Relaxed structures from a DFT study of an O vacancy in amorphous In-Ga oxide (In:Ga = 1:2)

They can include metastable forms and reference structures, such as a clean host or a free molecule. Learned potentials proposed many of the starting structures, and made any amorphous part.

A periodic cell (Ga48In24O107, charge +2), relaxed in r2SCAN:
179
Lattice="13.0232 0 0 0 13.0232 0 0 0 13.0232" pbc="T T T"
In 6.613 0.2 0.016
O 0.518 7.131 0.164
O 10.972 7.145 0.151
O 9.565 9.819 0.418
Ga 11.281 10.548 0.433
O 8.486 6.504 0.453
O 9.339 3.411 0.579
O 2.992 1.253 0.744
O 0.494 2.249 0.654
O 12.017 4.375 0.702
Ga 9.467 8.036 0.769
Ga 2.821 12.429 0.89
O 9.062 12.385 1.039
Ga 7.532 3.437 1.056
In 3.558 4.809 1.144
Ga 0.46 5.609 1.234
In 2.204 8.216 1.234
O 11.101 1.3 1.286
O 6.806 1.781 1.397
In 5.134 10.655 1.385
O 0.971 12.759 1.532
O 6.895 9.494 1.6
Ga 8.15 10.873 1.736
In 5.835 7.641 1.819
Ga 11.988 2.914 1.996
O 5.245 5.622 2.019
O 4.117 8.844 2.046
Ga 1.702 1.75 2.104
O 2.166 6.223 2.089
O 6.641 12.147 2.057
O 11.533 11 2.17
O 3.58 11.657 2.397
O 1.473 9.681 2.47
O 2.73 3.514 2.63
O 9.417 8.274 2.601
In 10.15 12.942 2.725
O 7.724 4.132 2.77
Ga 6.824 0.727 3.027
O 12.896 5.194 2.995
O 9.994 5.636 3.148
In 0.383 11.476 3.083
O 0.235 2.263 3.164
O 2.754 1.047 3.483
O 10.773 2.925 3.485
Ga 6.227 5.037 3.503
O 6.934 6.884 3.5
O 9.029 11.018 3.459
Ga 8.763 6.934 3.622
In 10.743 9.546 3.574
O 8.536 0.952 3.725
Ga 2.845 9.986 3.733
Ga 3.901 2.448 3.758
Ga 9.315 3.959 3.757
In 1.752 5.055 3.947
Ga 11.611 6.101 3.939
O 12.015 7.867 3.925
O 5.283 0.918 4.04
O 5.258 3.618 4.132
Ga 3.737 12.576 4.14
O 11.602 12.895 4.291
O 4.447 10.721 4.486
O 1.946 11.644 4.476
O 12.47 10.302 4.629
In 12.17 1.953 4.91
O 3.411 5.574 5.011
O 2.116 8.882 5.062
Ga 0.287 8.546 5.153
O 8.881 4.295 5.491
O 0.946 6.629 5.491
O 8.804 7.137 5.455
O 4.784 8.051 5.54
In 8.314 10.926 5.505
O 3.422 2.791 5.618
O 0.612 3.913 5.558
O 6.364 5.29 5.576
O 10.112 9.752 5.616
Ga 11.477 11.576 5.703
In 8.838 1.033 5.825
Ga 4.598 4.475 5.835
O 11.284 5.623 5.75
In 6.713 7.34 5.828
Ga 5.042 9.821 5.9
O 7.117 12.611 5.995
O 3.712 12.982 6.029
O 0.704 1.288 6.14
O 6.907 9.513 6.055
In 2.989 7.246 6.211
In 5.203 1.466 6.311
O 7.24 2.191 6.31
O 10.657 1.946 6.41
Ga 1.769 2.723 6.434
In 1.72 12.529 6.409
Ga 12.968 5.399 6.452
O 9.827 12.2 6.489
Ga 7.326 3.972 6.63
Ga 9.565 5.798 6.563
O 12.467 8.455 6.904
O 12.875 11.594 6.883
Ga 10.656 8.771 7.065
O 5.331 3.523 7.283
O 4.222 5.978 7.605
O 4.893 9.958 7.79
O 8.427 4.926 7.881
O 9.951 7.25 7.872
Ga 6.899 12.583 7.853
O 6.792 7.565 8.005
O 2.319 8.34 7.954
O 2.11 3.242 8.138
O 7.762 10.981 8.084
O 5.453 0.563 8.22
Ga 11.035 1.773 8.195
O 0.188 5.66 8.214
Ga 6.694 9.466 8.209
O 10.291 10.036 8.37
Ga 9.539 11.877 8.546
In 0.441 7.732 8.571
Ga 12.739 12.056 8.65
O 1.353 12.919 8.587
O 8.342 0.384 8.743
O 12.334 2.973 8.82
In 3.913 4.155 8.848
O 11.175 13.016 8.76
Ga 5.403 6.648 8.89
Ga 3.54 9.292 8.922
Ga 0.853 4.154 9.252
O 9.816 2.559 9.407
In 8.918 7.837 9.61
Ga 8.569 4.608 9.717
O 12.705 10.499 9.683
O 4.569 8.019 9.868
Ga 5.125 0.654 10.017
O 2.349 5.1 9.951
O 7.316 9.193 10.02
O 7.38 3.284 10.092
O 5.378 5.249 10.086
Ga 10.958 10.08 10.127
Ga 1.684 0.675 10.184
Ga 8.226 1.615 10.171
O 4.552 2.587 10.207
O 2.829 10.379 10.186
O 5.465 11.693 10.22
Ga 11.29 3.477 10.315
O 9.656 11.343 10.428
O 7.922 6.258 10.485
O 0.449 7.731 10.61
O 10.655 8.386 10.734
O 3.424 0.264 10.803
O 1.488 2.373 10.943
O 12.845 4.569 10.87
O 10.064 4.771 10.863
Ga 5.815 3.715 11.143
Ga 6.637 10.533 11.075
O 6.522 1.121 11.159
In 1.034 10.591 11.319
O 0.628 12.678 11.281
Ga 3.969 11.372 11.426
In 1.724 6.238 11.494
Ga 4.642 8.121 11.712
O 9.039 0.971 11.788
O 11.639 2.312 11.78
In 3.31 2.218 11.982
Ga 12.169 7.894 11.976
O 5.144 9.85 12.09
Ga 9.356 12.143 12.106
Ga 0.337 3.393 12.232
Ga 7.212 6.134 12.187
O 7.582 11.483 12.283
O 3.082 7.539 12.442
O 12.56 9.645 12.503
O 11.22 12.074 12.463
O 4.447 3.787 12.591
O 6.978 4.339 12.56
O 5.897 7.241 12.707
O 2.535 11.004 12.72
Ga 10.148 1.958 12.839
In 10.211 5.216 12.938
In 12.717 0.427 12.96
O 1.641 4.645 12.999
O 4.728 12.273 13.012

A periodic cell (Ga48In24O107, charge +2), relaxed in HSE06:
179
Lattice="13.0232 0 0 0 13.0232 0 0 0 13.0232" pbc="T T T"
In 6.62 0.177 0.002
O 10.994 7.128 0.125
O 0.544 7.162 0.187
O 8.528 6.487 0.429
O 9.586 9.787 0.414
Ga 11.281 10.54 0.439
O 9.344 3.413 0.542
O 0.487 2.246 0.648
O 2.979 1.25 0.734
O 12.021 4.386 0.716
Ga 9.504 8.012 0.783
Ga 2.824 12.433 0.909
Ga 7.549 3.426 1.043
O 9.078 12.352 1.037
In 3.558 4.804 1.14
Ga 0.459 5.63 1.232
O 11.093 1.305 1.286
In 2.244 8.206 1.267
O 6.83 1.765 1.37
In 5.135 10.654 1.406
O 0.965 12.751 1.538
O 6.898 9.504 1.613
Ga 8.153 10.866 1.749
In 5.859 7.632 1.785
O 4.167 8.819 1.941
Ga 11.98 2.915 1.979
O 5.246 5.619 1.993
Ga 1.703 1.772 2.097
O 2.183 6.216 2.089
O 6.651 12.148 2.051
O 11.538 10.963 2.18
O 3.602 11.681 2.409
O 1.508 9.674 2.518
O 2.731 3.526 2.625
O 9.424 8.262 2.608
In 10.141 12.941 2.716
O 7.726 4.121 2.76
Ga 6.827 0.728 3.01
O 12.9 5.269 3.001
O 0.243 2.316 3.149
In 0.36 11.465 3.072
O 9.98 5.659 3.183
O 2.76 1.063 3.467
O 10.781 2.959 3.475
Ga 6.225 5.036 3.475
O 6.916 6.878 3.479
O 9.034 11.031 3.465
Ga 8.739 6.95 3.643
In 10.706 9.557 3.615
O 8.541 0.956 3.706
Ga 3.893 2.462 3.76
Ga 9.315 3.975 3.758
In 1.743 5.07 3.935
Ga 2.751 10.036 3.864
O 5.292 0.93 4.035
Ga 11.598 6.136 3.95
O 12.004 7.901 3.961
O 5.237 3.642 4.12
Ga 3.745 12.601 4.122
O 11.637 12.961 4.237
O 4.381 10.713 4.528
O 1.9 11.693 4.477
O 12.391 10.347 4.675
In 12.177 2.005 4.887
O 3.365 5.566 5.044
Ga 0.236 8.556 5.218
O 2.051 8.925 5.17
O 0.596 3.94 5.548
O 8.887 4.253 5.499
O 0.927 6.651 5.516
O 8.717 7.06 5.471
In 8.324 10.879 5.516
O 3.412 2.797 5.613
O 6.353 5.277 5.572
O 4.74 8.038 5.555
O 9.942 9.547 5.586
Ga 11.555 11.726 5.689
In 8.836 1.016 5.795
Ga 4.59 4.481 5.829
O 11.263 5.648 5.761
In 6.663 7.325 5.842
Ga 5.012 9.802 5.919
O 7.176 12.588 5.975
O 3.717 13.006 6.009
O 0.703 1.331 6.121
O 6.864 9.505 6.056
In 2.956 7.237 6.241
In 5.194 1.484 6.322
O 7.235 2.166 6.314
O 10.66 1.9 6.386
Ga 1.76 2.765 6.426
Ga 12.946 5.415 6.449
O 9.871 12.156 6.422
In 1.741 12.599 6.415
Ga 7.323 3.952 6.611
Ga 9.537 5.784 6.575
O 12.932 11.651 6.876
O 12.432 8.461 6.952
Ga 10.613 8.765 7.069
O 5.313 3.512 7.27
O 4.201 5.961 7.611
O 4.876 9.941 7.805
Ga 6.932 12.582 7.822
O 8.419 4.891 7.879
O 9.905 7.252 7.89
O 6.741 7.56 7.997
O 2.313 8.309 7.997
O 2.102 3.272 8.129
O 7.773 10.969 8.061
O 5.472 0.537 8.204
Ga 11.032 1.773 8.177
O 0.174 5.664 8.209
Ga 6.689 9.458 8.196
O 10.333 10.07 8.351
Ga 9.56 11.867 8.543
In 0.432 7.717 8.585
Ga 12.764 12.07 8.649
O 1.364 12.955 8.596
O 8.365 0.367 8.73
O 11.188 13.011 8.716
O 12.328 2.971 8.803
In 3.905 4.146 8.855
Ga 5.373 6.646 8.89
Ga 3.531 9.282 8.947
Ga 0.844 4.175 9.246
O 9.822 2.537 9.402
In 8.93 7.83 9.646
Ga 8.573 4.591 9.712
O 12.729 10.526 9.69
O 4.558 8.007 9.886
Ga 5.141 0.627 10.004
O 2.342 5.104 9.957
O 7.337 9.197 9.999
O 7.398 3.269 10.121
O 5.38 5.232 10.064
Ga 10.986 10.084 10.108
Ga 1.699 0.678 10.202
Ga 8.236 1.595 10.168
O 4.57 2.577 10.203
O 2.825 10.373 10.207
O 5.461 11.679 10.222
Ga 11.297 3.453 10.308
O 9.696 11.35 10.425
O 7.943 6.243 10.486
O 0.441 7.687 10.613
O 10.675 8.397 10.715
O 3.441 0.263 10.803
O 10.074 4.75 10.845
O 12.846 4.54 10.863
O 1.521 2.368 10.964
O 6.54 1.082 11.14
Ga 5.815 3.72 11.135
Ga 6.641 10.522 11.068
In 1.041 10.624 11.333
O 0.631 12.694 11.292
Ga 3.98 11.363 11.44
In 1.746 6.245 11.505
Ga 4.651 8.117 11.728
O 9.054 0.958 11.784
O 11.646 2.308 11.782
In 3.342 2.196 11.98
Ga 12.194 7.905 11.981
O 5.155 9.844 12.076
Ga 9.371 12.134 12.101
Ga 0.363 3.387 12.224
Ga 7.237 6.12 12.187
O 7.599 11.48 12.259
O 3.097 7.524 12.453
O 12.563 9.661 12.485
O 11.229 12.078 12.492
O 4.431 3.786 12.581
O 6.96 4.338 12.567
O 5.94 7.249 12.687
O 2.539 11.028 12.725
Ga 10.155 1.952 12.829
In 10.237 5.204 12.903
In 12.723 0.426 12.972
O 1.63 4.664 12.999
O 4.745 12.258 13.021

A periodic cell (Ga48In24O107, charge +2), relaxed in r2SCAN:
179
Lattice="13.0232 0 0 0 13.0232 0 0 0 13.0232" pbc="T T T"
In 10.159 5.223 0.004
O 4.835 12.127 0.002
O 0.452 7.142 0.155
O 9.631 9.96 0.526
Ga 11.351 10.598 0.458
O 0.535 2.259 0.63
O 9.314 3.36 0.576
Ga 9.268 8.105 0.584
O 12.006 4.38 0.7
O 8.453 6.332 0.723
O 3.034 1.184 0.759
Ga 2.739 12.376 0.916
Ga 7.495 3.474 1.006
O 8.975 12.512 0.972
In 3.526 4.88 1.156
Ga 0.43 5.638 1.233
In 2.185 8.306 1.244
O 11.124 1.312 1.267
O 6.767 1.776 1.285
O 6.897 9.52 1.505
O 0.952 12.779 1.537
In 5.158 10.708 1.644
Ga 8.215 10.885 1.685
In 5.813 7.619 1.766
Ga 11.962 2.935 1.985
O 4.139 8.856 1.981
Ga 1.698 1.774 2.099
O 5.197 5.621 2.065
O 2.128 6.29 2.072
O 6.668 12.156 2.1
O 11.523 11.089 2.193
O 3.547 11.735 2.436
O 9.365 8.304 2.499
O 1.452 9.754 2.515
O 2.707 3.545 2.603
In 10.129 12.99 2.688
O 7.667 4.086 2.768
Ga 6.805 0.795 2.969
O 12.862 5.243 2.994
O 0.234 2.329 3.143
O 9.972 5.629 3.129
In 0.312 11.574 3.139
O 9.04 11.094 3.416
O 2.709 1.105 3.518
O 10.756 2.949 3.471
Ga 6.198 5.026 3.516
O 6.884 6.9 3.477
Ga 8.731 6.953 3.512
In 10.666 9.559 3.542
O 8.523 1.048 3.667
Ga 9.274 3.962 3.734
Ga 3.856 2.513 3.771
In 1.706 5.095 3.942
Ga 11.558 6.134 3.941
O 11.974 7.901 3.904
Ga 2.717 10.065 3.861
O 5.263 0.955 4.005
Ga 3.725 12.649 4.137
O 5.235 3.621 4.184
O 11.664 12.984 4.237
O 4.383 10.745 4.497
O 1.895 11.723 4.509
O 12.356 10.345 4.663
In 12.166 2.046 4.899
O 3.384 5.62 4.955
O 2.004 8.949 5.145
Ga 0.185 8.575 5.179
O 8.731 7.061 5.374
O 8.857 4.25 5.481
O 0.896 6.659 5.478
O 4.702 8.1 5.549
O 9.91 9.573 5.538
In 8.315 10.934 5.471
O 3.351 2.86 5.623
O 0.535 3.964 5.574
O 6.323 5.293 5.597
In 6.661 7.368 5.724
Ga 11.54 11.723 5.688
In 8.837 1.085 5.761
O 11.223 5.668 5.757
Ga 4.539 4.541 5.885
Ga 4.999 9.857 5.926
O 7.135 12.65 5.894
O 3.726 0.007 6.022
O 6.855 9.542 5.999
O 0.668 1.342 6.16
In 2.916 7.27 6.195
In 5.187 1.514 6.295
O 10.644 1.975 6.391
O 7.22 2.176 6.378
Ga 1.711 2.79 6.441
O 9.865 12.224 6.371
In 1.745 12.624 6.442
Ga 12.9 5.47 6.465
Ga 7.312 3.973 6.612
Ga 9.488 5.819 6.567
O 12.376 8.44 6.905
O 12.931 11.668 6.871
Ga 10.546 8.769 7.036
O 5.26 3.487 7.305
O 4.131 5.92 7.525
Ga 6.971 12.631 7.744
O 4.925 10.035 7.827
O 8.403 4.87 7.889
O 9.817 7.287 7.883
O 6.66 7.553 7.862
O 7.823 11.016 7.943
O 2.295 8.397 7.952
Ga 6.765 9.455 8.103
O 5.431 0.435 8.21
Ga 11.001 1.834 8.181
O 2.04 3.276 8.156
O 0.161 5.753 8.222
O 10.473 10.199 8.218
Ga 9.58 11.895 8.476
O 8.415 0.423 8.616
In 0.394 7.842 8.589
Ga 12.77 12.115 8.636
O 1.404 12.954 8.622
O 11.204 0.051 8.723
O 12.268 3.063 8.807
In 3.834 4.16 8.848
Ga 5.368 6.623 8.779
Ga 3.573 9.281 8.909
Ga 0.788 4.237 9.226
O 9.77 2.59 9.416
Ga 8.533 4.498 9.735
O 12.796 10.552 9.658
In 8.968 7.717 9.822
O 4.491 7.917 9.805
O 7.462 9.192 9.791
Ga 5.106 0.911 9.927
O 2.302 5.117 9.973
O 5.302 5.231 9.976
Ga 11.028 10.101 9.993
Ga 8.216 1.541 10.133
O 7.312 3.187 10.174
O 2.949 10.401 10.215
Ga 1.816 0.572 10.259
O 4.538 2.636 10.29
Ga 11.258 3.5 10.347
O 7.823 6.121 10.432
O 9.728 11.337 10.364
O 10.86 8.376 10.524
O 0.535 7.872 10.631
O 3.619 0.106 10.764
O 6.589 0.702 10.945
O 12.839 4.565 10.879
O 10.022 4.76 10.914
O 1.554 2.277 10.992
Ga 5.804 3.913 11.193
In 1.092 10.478 11.314
O 0.804 12.59 11.397
In 1.703 6.292 11.501
Ga 7.173 9.741 11.535
Ga 4.594 8.077 11.642
Ga 4 11.248 11.587
O 9.034 0.934 11.744
O 5.289 9.803 11.721
O 11.644 2.288 11.771
Ga 12.149 7.926 11.961
In 3.328 2.25 12.077
O 8.156 8.251 12.054
Ga 9.395 12.096 12.056
Ga 0.358 3.4 12.222
Ga 7.34 6.353 12.238
O 7.648 11.36 12.192
O 2.983 7.703 12.391
O 12.593 9.657 12.539
O 11.244 12.108 12.453
O 4.424 3.863 12.602
O 6.972 4.461 12.559
O 5.715 7.097 12.697
Ga 10.126 1.926 12.821
O 2.57 10.876 12.809
In 12.735 0.459 12.921
In 6.725 0.092 12.99
O 1.632 4.682 12.994
O 10.822 7.207 13.015

A periodic cell (Ga48In24O107, charge +2), relaxed in HSE06:
179
Lattice="13.0232 0 0 0 13.0232 0 0 0 13.0232" pbc="T T T"
O 0.465 7.156 0.167
O 9.317 3.363 0.545
O 9.64 9.943 0.528
Ga 11.354 10.584 0.459
O 0.526 2.256 0.63
Ga 9.289 8.089 0.577
O 3.013 1.18 0.749
O 12 4.386 0.717
O 8.488 6.315 0.694
Ga 2.727 12.381 0.943
Ga 7.51 3.465 0.995
O 8.986 12.483 0.979
In 3.525 4.868 1.158
Ga 0.425 5.645 1.226
O 11.111 1.311 1.273
O 6.79 1.761 1.271
In 2.209 8.286 1.265
O 6.895 9.524 1.518
O 0.939 12.767 1.546
In 5.162 10.712 1.634
Ga 8.223 10.866 1.693
In 5.819 7.62 1.756
O 4.165 8.856 1.925
Ga 11.948 2.933 1.978
Ga 1.693 1.793 2.1
O 5.184 5.632 2.058
O 2.14 6.28 2.067
O 6.674 12.151 2.093
O 11.532 11.048 2.198
O 3.573 11.747 2.441
O 9.373 8.296 2.498
O 1.489 9.748 2.528
O 2.701 3.551 2.604
In 10.12 12.976 2.686
O 7.668 4.081 2.758
Ga 6.806 0.786 2.958
O 12.872 5.29 2.998
O 0.223 2.341 3.135
In 0.305 11.551 3.133
O 9.963 5.647 3.155
O 9.041 11.081 3.424
O 2.72 1.111 3.496
O 10.753 2.967 3.468
Ga 6.197 5.028 3.494
O 6.878 6.894 3.466
Ga 8.721 6.968 3.526
In 10.658 9.555 3.558
O 8.522 1.024 3.664
Ga 9.274 3.98 3.733
Ga 3.85 2.521 3.774
In 1.703 5.113 3.937
Ga 11.554 6.149 3.945
O 11.966 7.914 3.931
Ga 2.687 10.086 3.916
O 5.27 0.962 4.006
Ga 3.731 12.662 4.133
O 5.22 3.642 4.171
O 11.654 12.989 4.218
O 4.348 10.748 4.534
O 1.874 11.747 4.504
O 12.337 10.354 4.678
In 12.155 2.041 4.88
O 3.359 5.618 4.976
Ga 0.168 8.579 5.211
O 1.982 8.96 5.183
O 8.695 7.052 5.383
O 8.857 4.256 5.479
O 0.893 6.673 5.496
O 9.886 9.538 5.541
In 8.32 10.919 5.48
O 3.344 2.865 5.613
O 0.538 3.983 5.558
O 6.316 5.288 5.599
O 4.692 8.097 5.554
In 8.825 1.073 5.748
In 6.641 7.361 5.735
Ga 11.546 11.752 5.683
O 11.216 5.684 5.761
Ga 4.537 4.54 5.878
Ga 4.996 9.848 5.938
O 7.158 12.637 5.899
O 3.713 0.036 6.013
O 6.846 9.542 6.003
O 0.666 1.369 6.139
In 2.91 7.271 6.203
In 5.18 1.523 6.303
O 10.635 1.952 6.373
O 7.213 2.176 6.363
Ga 1.705 2.816 6.43
O 9.864 12.214 6.356
In 1.738 12.662 6.43
Ga 12.893 5.471 6.454
Ga 7.32 3.972 6.597
Ga 9.48 5.828 6.572
O 12.372 8.443 6.936
O 12.941 11.704 6.859
Ga 10.542 8.774 7.049
O 5.236 3.48 7.297
O 4.119 5.917 7.531
Ga 6.981 12.629 7.742
O 4.915 10.022 7.836
O 8.408 4.857 7.885
O 9.8 7.298 7.888
O 6.629 7.557 7.861
O 2.298 8.378 7.97
O 7.817 11.011 7.953
O 2.037 3.291 8.146
Ga 6.758 9.452 8.112
O 5.441 0.434 8.206
Ga 10.994 1.832 8.165
O 0.152 5.736 8.21
O 10.482 10.212 8.217
Ga 9.583 11.897 8.482
O 8.414 0.413 8.626
In 0.408 7.801 8.585
Ga 12.774 12.126 8.626
O 1.401 12.973 8.621
O 11.205 0.051 8.697
O 12.264 3.049 8.798
In 3.827 4.162 8.85
Ga 5.343 6.626 8.78
Ga 3.565 9.278 8.926
Ga 0.783 4.238 9.222
O 9.773 2.572 9.413
Ga 8.542 4.492 9.732
O 12.802 10.582 9.67
In 8.977 7.72 9.834
O 4.48 7.913 9.82
O 7.474 9.183 9.791
Ga 5.117 0.912 9.922
O 2.295 5.12 9.973
O 5.308 5.221 9.961
Ga 11.043 10.107 9.986
Ga 8.222 1.536 10.14
O 7.327 3.186 10.191
O 2.94 10.399 10.232
Ga 1.822 0.581 10.256
O 4.549 2.635 10.291
Ga 11.267 3.47 10.344
O 7.856 6.116 10.441
O 9.757 11.35 10.366
O 10.853 8.392 10.524
O 0.509 7.804 10.616
O 3.626 0.109 10.754
O 6.591 0.706 10.949
O 12.842 4.528 10.873
O 10.038 4.737 10.899
O 1.587 2.279 11.004
Ga 5.805 3.915 11.189
In 1.086 10.535 11.324
O 0.797 12.624 11.399
In 1.715 6.291 11.508
Ga 7.179 9.736 11.534
Ga 4.002 11.252 11.593
Ga 4.596 8.081 11.655
O 5.292 9.805 11.706
O 9.038 0.924 11.751
O 11.647 2.274 11.777
Ga 12.162 7.928 11.952
In 3.355 2.228 12.077
O 8.158 8.25 12.06
Ga 9.406 12.09 12.059
Ga 0.387 3.387 12.212
Ga 7.35 6.347 12.237
O 7.662 11.357 12.178
O 2.988 7.693 12.4
O 12.596 9.666 12.512
O 11.25 12.108 12.482
O 4.409 3.858 12.6
O 6.953 4.461 12.568
O 5.736 7.109 12.694
Ga 10.13 1.92 12.818
O 2.566 10.916 12.804
In 12.732 0.459 12.937
In 6.736 0.075 12.984
O 1.623 4.69 12.993
In 10.178 5.214 12.991
O 10.837 7.196 12.991
O 4.857 12.12 13.018

A periodic cell (Ga48In24O107, charge +2), relaxed in r2SCAN:
179
Lattice="13.0232 0 0 0 13.0232 0 0 0 13.0232" pbc="T T T"
O 0.417 7.179 0.205
Ga 9.223 8.136 0.54
O 9.597 9.976 0.548
Ga 11.318 10.614 0.451
O 9.317 3.398 0.614
O 8.429 6.351 0.632
O 0.518 2.277 0.651
O 11.993 4.414 0.735
O 3.018 1.216 0.786
Ga 2.793 12.39 0.799
Ga 7.464 3.467 0.937
O 8.988 12.529 0.999
In 3.515 4.825 1.149
In 2.184 8.274 1.204
O 11.13 1.32 1.274
O 6.742 1.804 1.308
Ga 0.411 5.658 1.277
O 6.888 9.527 1.503
In 5.123 10.695 1.498
O 0.968 12.755 1.516
In 5.807 7.651 1.713
Ga 8.163 10.936 1.697
Ga 11.995 2.929 1.996
O 4.105 8.858 1.992
Ga 1.72 1.741 2.116
O 5.136 5.683 2.053
O 2.112 6.262 2.101
O 6.627 12.166 2.063
O 11.49 11.081 2.2
O 3.529 11.72 2.36
O 9.415 8.234 2.474
O 1.426 9.7 2.469
O 2.722 3.52 2.652
O 7.63 4.139 2.669
In 10.153 12.969 2.682
Ga 6.819 0.792 2.942
O 12.84 5.241 3.045
In 0.328 11.505 3.091
O 0.259 2.305 3.154
O 9.889 5.472 3.267
Ga 6.177 5.059 3.444
O 6.903 6.937 3.421
O 10.799 2.909 3.482
Ga 8.737 6.888 3.458
O 8.971 11.107 3.464
O 2.692 1.091 3.587
O 8.562 1.115 3.552
Ga 9.181 3.71 3.614
In 10.6 9.563 3.568
Ga 3.89 2.463 3.827
Ga 2.742 9.984 3.768
In 1.723 5.058 3.946
O 5.255 0.937 3.967
Ga 11.493 6.051 3.999
O 11.823 7.84 4.038
O 5.228 3.654 4.112
Ga 3.683 12.578 4.077
O 11.599 12.944 4.281
O 4.396 10.678 4.394
O 1.899 11.646 4.468
O 12.386 10.294 4.613
In 12.241 1.979 4.91
O 3.361 5.479 5.099
O 2.015 8.873 5.071
Ga 0.171 8.553 5.158
O 8.527 3.308 5.309
O 8.781 7.059 5.351
O 6.435 5.354 5.469
O 0.86 6.633 5.497
O 4.71 8.058 5.548
O 0.594 3.927 5.585
In 6.692 7.423 5.642
O 10.021 9.916 5.637
In 8.197 11.201 5.574
In 8.949 1.239 5.662
Ga 11.419 11.623 5.68
O 3.521 2.765 5.77
O 11.165 5.571 5.838
O 7.199 0.11 5.878
Ga 4.689 4.4 5.887
O 6.864 9.6 5.891
Ga 4.978 9.842 5.858
O 3.755 12.84 5.991
O 0.782 1.335 6.14
In 2.921 7.219 6.139
In 5.354 1.177 6.253
O 10.759 2.04 6.418
In 1.738 12.56 6.404
Ga 1.813 2.783 6.468
Ga 7.42 4.116 6.501
Ga 12.903 5.4 6.466
O 9.808 12.396 6.46
Ga 9.646 6.21 6.747
O 12.855 11.694 6.833
O 5.905 3.175 6.882
O 12.422 8.514 6.938
Ga 10.657 9.036 7.117
O 4.436 5.629 7.526
O 8.601 4.965 7.71
O 4.917 9.998 7.742
O 6.719 7.552 7.796
O 7.705 11.085 7.828
O 2.367 8.241 7.939
O 9.844 7.591 7.963
Ga 6.749 9.441 8.038
Ga 11.047 1.886 8.202
O 2.029 3.362 8.173
O 0.034 5.744 8.225
O 5.462 0.635 8.26
O 10.507 10.421 8.287
Ga 9.534 12.059 8.507
In 0.434 7.791 8.592
Ga 12.727 12.153 8.597
O 1.348 13.011 8.588
Ga 6.648 12.322 8.682
O 11.179 0.127 8.785
Ga 5.546 6.553 8.828
O 12.292 3.079 8.876
Ga 3.612 9.232 8.87
O 8.207 0.33 8.971
In 3.742 4.271 9.003
Ga 0.74 4.275 9.26
O 9.766 2.645 9.385
Ga 8.579 4.617 9.633
O 12.808 10.625 9.666
O 4.604 7.907 9.762
O 7.398 9.316 9.76
O 7.317 3.339 9.915
O 2.199 5.314 9.901
Ga 5.018 0.853 10.04
In 8.955 7.919 9.961
O 5.291 5.261 10.112
Ga 11.044 10.27 10.082
O 2.974 10.378 10.131
Ga 1.68 0.717 10.215
Ga 8.174 1.709 10.21
O 4.447 2.697 10.184
O 5.6 11.938 10.18
O 7.804 6.224 10.301
Ga 11.233 3.548 10.372
O 9.647 11.396 10.412
O 0.492 7.877 10.632
O 10.855 8.529 10.562
O 3.405 0.332 10.864
O 12.797 4.646 10.923
O 9.996 4.837 10.877
O 1.479 2.434 10.969
Ga 5.827 3.729 11.135
O 6.399 1.383 11.249
In 1.14 10.594 11.282
O 0.7 12.692 11.347
Ga 4.193 11.286 11.358
In 1.611 6.305 11.547
Ga 7.08 9.847 11.52
Ga 4.592 8.013 11.617
O 8.984 1.011 11.784
O 11.601 2.36 11.795
O 5.252 9.72 11.915
Ga 12.141 8.005 11.967
O 8.108 8.329 12.005
In 3.282 2.238 12.053
Ga 9.342 12.162 12.097
Ga 0.319 3.43 12.244
Ga 7.3 6.294 12.151
O 7.59 11.437 12.249
O 7.021 4.398 12.439
O 2.99 7.634 12.382
O 12.607 9.73 12.527
O 11.206 12.132 12.456
O 4.447 3.791 12.623
O 5.716 7.038 12.678
O 2.632 10.919 12.681
Ga 10.115 1.952 12.862
In 6.618 0.179 12.967
In 12.72 0.458 12.96
O 1.608 4.7 13.016
In 10.162 5.249 13.012
O 10.788 7.243 12.961
O 4.779 12.177 12.969
